Relaxed structures: I4/mmm MoSi2(101) on P63mc InN(10-10)

6 cells of MoSi2(101) on 4 of InN(10-10), with [1-1-1] along [2-42-3]; the film is strained by +4.5% and −4.3% in the plane and +0.5% along its normal. The learned potential PET-MAD placed the film on the substrate, for up to three pairs of terminations. DFT then relaxed up to 6 Å on each side of the interface, with the rest of the substrate held and the rest of the film rigid, and the same atoms of each slab alone.

The interface (64 In, 24 Mo, 64 N and 48 Si atoms), relaxed in r2SCAN+rVV10:
200
Lattice="7.0808 5.723 0 -7.0808 5.723 0 0 0 50.4" pbc="T T F"
N -1.771 3.538 7.651
N 1.769 3.538 7.651
N -1.771 9.261 7.651
N 1.769 9.261 7.651
In -5.313 5.551 7.939
In -1.772 5.551 7.939
In 1.768 5.551 7.939
In 5.309 5.551 7.939
In -3.54 2.881 8.581
In 0 2.881 8.581
In 3.54 2.881 8.581
In 0 8.604 8.581
N -0.002 0.724 8.665
N -3.542 6.447 8.665
N -0.002 6.447 8.665
N 3.539 6.447 8.665
N -3.541 3.559 10.699
N -0.001 3.559 10.699
N 3.54 3.559 10.699
N -0.001 9.282 10.699
In -3.541 5.714 10.767
In -0.001 5.714 10.767
In 3.539 5.714 10.767
In -0.001 11.437 10.767
In -1.771 2.888 11.716
In 1.77 2.888 11.716
N -5.312 6.438 11.727
N -1.772 6.438 11.727
N 1.769 6.438 11.727
N 5.309 6.438 11.727
In -1.771 8.611 11.716
In 1.77 8.611 11.716
N -1.77 3.566 13.772
N 1.77 3.566 13.772
In -5.311 5.734 13.772
In -1.77 5.734 13.772
In 1.77 5.734 13.772
In 5.311 5.734 13.772
N -1.77 9.289 13.772
N 1.77 9.289 13.772
N 0 0.705 14.794
In -3.54 2.872 14.794
In 0 2.872 14.794
In 3.54 2.872 14.794
N -3.54 6.428 14.794
N 0 6.428 14.794
N 3.54 6.428 14.794
In 0 8.595 14.794
In 0 0.011 16.838
N -3.54 3.566 16.838
N 0 3.566 16.838
N 3.54 3.566 16.838
In -3.54 5.734 16.838
In 0 5.734 16.838
In 3.54 5.734 16.838
N 0 9.289 16.838
In -1.77 2.872 17.86
In 1.77 2.872 17.86
N -5.311 6.428 17.86
N -1.77 6.428 17.86
N 1.77 6.428 17.86
N 5.311 6.428 17.86
In -1.77 8.595 17.86
In 1.77 8.595 17.86
N -1.77 3.566 19.904
N 1.77 3.566 19.904
In -5.311 5.734 19.904
In -1.77 5.734 19.904
In 1.77 5.734 19.904
In 5.311 5.734 19.904
N -1.77 9.289 19.904
N 1.77 9.289 19.904
N 0 0.705 20.926
In -3.54 2.872 20.926
In 0 2.872 20.926
In 3.54 2.872 20.926
N -3.54 6.428 20.926
N 0 6.428 20.926
N 3.54 6.428 20.926
In 0 8.595 20.926
In 0 0.011 22.97
N -3.54 3.566 22.97
N 0 3.566 22.97
N 3.54 3.566 22.97
In -3.54 5.734 22.97
In 0 5.734 22.97
In 3.54 5.734 22.97
N 0 9.289 22.97
In -1.77 2.872 23.992
In 1.77 2.872 23.992
N -5.311 6.428 23.992
N -1.77 6.428 23.992
N 1.77 6.428 23.992
N 5.311 6.428 23.992
In -1.77 8.595 23.992
In 1.77 8.595 23.992
N -1.806 3.568 26.02
N 1.776 3.568 26.02
In -5.311 5.732 26.035
In -1.748 5.735 26.025
In 5.265 5.737 26.046
N -1.737 9.301 26.015
N 1.764 9.291 26.03
In 1.78 5.734 26.058
N -0.03 0.712 27.038
In -0.022 2.881 26.979
N -3.523 6.434 27.015
In -3.506 8.603 26.996
N 0.017 6.428 27.09
In 0.012 8.593 27.072
In 3.515 8.57 27.056
N 3.515 6.408 27.179
N -0.004 3.651 28.976
N 3.584 3.663 28.987
In -3.397 5.651 29.026
In 6.991 5.661 29.028
N -3.547 3.483 29.089
N -0.001 9.242 29.122
In -0.071 5.833 29.17
In 3.479 5.798 29.295
In 1.788 2.897 29.845
N -5.259 6.392 29.826
In -1.67 2.993 30.12
N -1.825 6.462 30.196
N 5.353 6.47 30.235
In -1.866 8.598 30.164
In 1.789 8.764 30.356
N 1.665 6.473 30.53
Si -5.325 5.939 31.467
Si 5.435 6.112 31.995
Si 0.834 6.051 32.07
Si 1.917 3.247 32.305
Si -2.82 3.345 32.37
Si -0.403 9.038 32.356
Mo -1.401 6.918 33.046
Mo 4.382 4.042 33.093
Mo 3.174 6.926 33.127
Mo 1.929 9.814 33.076
Mo 0.661 1.285 33.236
Mo -0.383 4.046 33.152
Si -3.827 7.642 33.882
Si -1.586 2.015 34.005
Si 2.039 4.903 34.031
Si -2.755 5.034 33.997
Si 0.872 7.711 33.983
Si -0.409 10.682 34.09
Si -5.116 5.748 35.012
Si -0.36 5.736 35.035
Si 4.336 5.709 35.014
Si -1.541 8.56 34.994
Si 3.16 8.611 35.013
Si 0.798 2.913 35.113
Mo -1.555 3.708 36.032
Mo 3.178 3.671 36.039
Mo -2.714 6.549 36.045
Mo 2.002 6.548 36.037
Mo 0.814 9.414 36.044
Mo -0.39 0.825 36.077
Si 2.005 1.63 37.018
Si -3.911 4.507 37.017
Si 0.827 4.519 37.036
Si 5.533 4.492 37.016
Si -0.353 7.369 37.014
Si 4.356 7.367 37.016
Si -0.391 2.466 38.018
Si -6.292 5.328 38.018
Si -1.571 5.328 38.018
Si 3.149 5.328 38.018
Si -2.751 8.19 38.018
Si 1.969 8.19 38.018
Mo -2.74 3.282 38.991
Mo 1.98 3.282 38.991
Mo -3.92 6.143 38.991
Mo 0.8 6.143 38.991
Mo 5.521 6.143 38.991
Mo -0.38 9.005 38.991
Si 0.832 1.238 40.013
Si -5.069 4.1 40.013
Si -0.348 4.1 40.013
Si 4.372 4.1 40.013
Si -1.528 6.961 40.013
Si 3.192 6.961 40.013
Si -1.553 2.07 40.993
Si -2.733 4.931 40.993
Si 1.987 4.931 40.993
Si -3.913 7.793 40.993
Si 0.807 7.793 40.993
Si -0.373 10.654 40.993
Mo 0.847 2.887 41.891
Mo -5.053 5.748 41.891
Mo -0.333 5.748 41.891
Mo 4.388 5.748 41.891
Mo -1.513 8.61 41.891
Mo 3.208 8.61 41.891
Si -0.323 0.842 42.824
Si -1.503 3.703 42.824
Si 3.218 3.703 42.824
Si -2.683 6.565 42.824
Si 2.038 6.565 42.824
Si 0.858 9.426 42.824

The strained slab of I4/mmm MoSi2(101) alone (24 Mo and 48 Si atoms), relaxed in r2SCAN+rVV10:
72
Lattice="7.0808 5.723 0 -7.0808 5.723 0 0 0 24" pbc="T T F"
Si -2.799 3.25 6.66
Si 1.921 3.25 6.66
Si -3.979 6.112 6.66
Si 0.741 6.112 6.66
Si 5.462 6.111 6.66
Si -0.439 8.973 6.66
Mo 0.769 1.223 7.599
Mo -0.411 4.084 7.599
Mo 4.31 4.084 7.599
Mo -1.591 6.946 7.599
Mo 3.13 6.946 7.599
Mo 1.95 9.807 7.599
Si -1.548 2.044 8.492
Si -2.728 4.906 8.492
Si 1.992 4.906 8.492
Si -3.908 7.767 8.492
Si 0.812 7.767 8.492
Si -0.368 10.629 8.492
Si 0.783 2.862 9.493
Si -5.117 5.723 9.493
Si -0.397 5.723 9.493
Si 4.324 5.723 9.493
Si -1.577 8.585 9.493
Si 3.143 8.585 9.493
Mo -0.391 0.814 10.522
Mo -1.571 3.675 10.522
Mo 3.15 3.675 10.522
Mo -2.751 6.537 10.522
Mo 1.97 6.537 10.522
Mo 0.789 9.398 10.522
Si 1.968 1.631 11.493
Si -3.933 4.493 11.493
Si 0.788 4.493 11.493
Si 5.508 4.493 11.493
Si -0.392 7.354 11.493
Si 4.328 7.354 11.493
Si -0.417 2.455 12.492
Si -6.318 5.317 12.492
Si -1.597 5.317 12.492
Si 3.123 5.317 12.492
Si -2.777 8.178 12.492
Si 1.943 8.178 12.492
Mo -2.766 3.27 13.466
Mo 1.954 3.27 13.466
Mo -3.946 6.132 13.466
Mo 0.774 6.132 13.466
Mo 5.495 6.132 13.466
Mo -0.406 8.993 13.466
Si 0.806 1.227 14.487
Si -0.374 4.088 14.487
Si 4.346 4.088 14.487
Si -1.554 6.95 14.487
Si 3.166 6.95 14.487
Si 1.986 9.811 14.487
Si -1.579 2.058 15.467
Si -2.759 4.92 15.467
Si 1.961 4.92 15.467
Si -3.939 7.781 15.467
Si 0.781 7.781 15.467
Si -0.399 10.643 15.467
Mo 0.821 2.876 16.365
Mo -5.079 5.737 16.365
Mo -0.359 5.737 16.365
Mo 4.362 5.737 16.365
Mo -1.539 8.599 16.365
Mo 3.182 8.599 16.365
Si -0.349 0.83 17.299
Si -1.529 3.692 17.299
Si 3.192 3.692 17.299
Si -2.709 6.553 17.299
Si 2.012 6.553 17.299
Si 0.832 9.415 17.299
